Relaxed surfaces of Cs2PdBr6O18 (R-3)

Miller indices refer to the conventional cell with roughly a = 11.7 Å, c = 11.7 Å. A slab's termination, or an adsorbate's site, needn't be the most stable one. Unless it was free, the lattice is the bulk crystal's, which may come from another functional.

A (10-11) slab (6 Br, 2 Cs, 18 O and 1 Pd atoms), relaxed in r2SCAN with the first 9 atoms held:
27
Lattice="7.8073 0 0 -0.9455 7.7499 0 0 0 22.4852" pbc="T T F"
O 6.408 0.562 8.675
O 2.909 3.139 8.651
O 2.382 6.324 9.03
O 1.197 1.556 9.611
Pd 0 0 9.987
O 5.665 6.194 10.363
O 4.48 1.426 10.943
O 3.953 4.611 11.322
O 0.454 7.188 11.298
O 5.436 1.858 6.686
O 1.958 1.301 7.014
O 1.16 5.086 7.05
Cs 4.717 5.325 7.357
Br 6.782 1.931 7.599
Br 2.609 1.545 8.475
O -0.243 6.625 8.492
O 6.64 3.245 8.564
Br 1.069 5.419 8.634
Br 5.792 2.33 11.342
O 0.223 4.507 11.42
O 7.104 1.123 11.481
Br 4.254 6.204 11.499
Br 0.082 5.825 12.38
Cs 2.141 2.417 12.618
O 5.704 2.658 12.927
O 4.905 6.448 12.959
O 1.427 5.907 13.292

A (10-11) slab with CO added as an adsorbate (6 Br, 1 C, 2 Cs, 19 O and 1 Pd atoms), relaxed in r2SCAN with the first 11 atoms held:
29
Lattice="7.8073 0 0 -0.9455 7.7499 0 0 0 22.4852" pbc="T T F"
O 5.436 1.858 6.69
O 1.958 1.301 7.018
O 1.16 5.086 7.053
Cs 4.717 5.325 7.36
Br 6.782 1.931 7.603
Br 2.609 1.545 8.479
O -0.243 6.625 8.495
O 6.64 3.245 8.568
Br 1.069 5.419 8.638
O 6.408 0.562 8.679
O 2.909 3.139 8.655
O 2.366 6.356 9.006
O 1.2 1.52 9.611
Pd 6.846 7.719 10.001
O 5.628 6.181 10.4
O 4.485 1.374 11.071
O 3.822 4.618 11.239
O 0.143 4.397 11.32
O 0.378 7.067 11.33
Br 5.807 2.306 11.351
Br 4.14 6.206 11.447
O 7.114 1.103 11.505
Br -0.078 5.664 12.331
Cs 2.093 2.388 12.66
O 5.782 2.747 12.914
O 4.706 6.432 12.946
O 1.199 5.695 13.338
C 4.338 0.779 14.963
O 5.225 0.457 15.576

A (10-11) slab with H2O added as an adsorbate (6 Br, 2 Cs, 2 H, 19 O and 1 Pd atoms), relaxed in r2SCAN with the first 11 atoms held:
30
Lattice="7.8073 0 0 -0.9455 7.7499 0 0 0 22.4852" pbc="T T F"
O 5.436 1.858 6.69
O 1.958 1.301 7.018
O 1.16 5.086 7.053
Cs 4.717 5.325 7.36
Br 6.782 1.931 7.603
Br 2.609 1.545 8.479
O -0.243 6.625 8.495
O 6.64 3.245 8.568
Br 1.069 5.419 8.638
O 6.408 0.562 8.679
O 2.909 3.139 8.655
O 2.365 6.359 9.005
O 1.201 1.518 9.614
Pd 6.843 7.722 10.003
O 5.615 6.189 10.404
O 4.47 1.364 11.036
O 3.791 4.65 11.238
Br 5.784 2.301 11.331
O 0.086 4.388 11.291
O 0.361 7.05 11.348
Br 4.115 6.236 11.421
O 7.101 1.104 11.498
Br -0.141 5.641 12.311
Cs 2.101 2.425 12.741
O 5.741 2.739 12.892
O 4.669 6.472 12.931
O 1.117 5.616 13.352
H 4.351 0.06 14.087
H 2.047 7.15 14.191
O 3.437 0.247 14.332

A (10-11) slab (6 Br, 2 Cs, 18 O and 1 Pd atoms), relaxed in r2SCAN with the first 11 atoms held:
27
Lattice="7.8073 0 0 -0.9455 7.7499 0 0 0 22.4852" pbc="T T F"
O 5.436 1.858 6.69
O 1.958 1.301 7.018
O 1.16 5.086 7.053
Cs 4.717 5.325 7.36
Br 6.782 1.931 7.603
Br 2.609 1.545 8.479
O -0.243 6.625 8.495
O 6.64 3.245 8.568
Br 1.069 5.419 8.638
O 6.408 0.562 8.679
O 2.909 3.139 8.655
O 2.365 6.358 9.005
O 1.202 1.518 9.615
Pd 6.844 7.718 10.001
O 5.625 6.18 10.396
O 4.48 1.371 11.062
O 3.814 4.619 11.229
Br 5.801 2.305 11.345
O 0.136 4.391 11.306
O 0.373 7.062 11.334
O 7.11 1.101 11.505
Br 4.142 6.204 11.451
Br -0.09 5.653 12.324
Cs 2.098 2.41 12.64
O 5.765 2.75 12.905
O 4.716 6.411 12.948
O 1.183 5.675 13.337
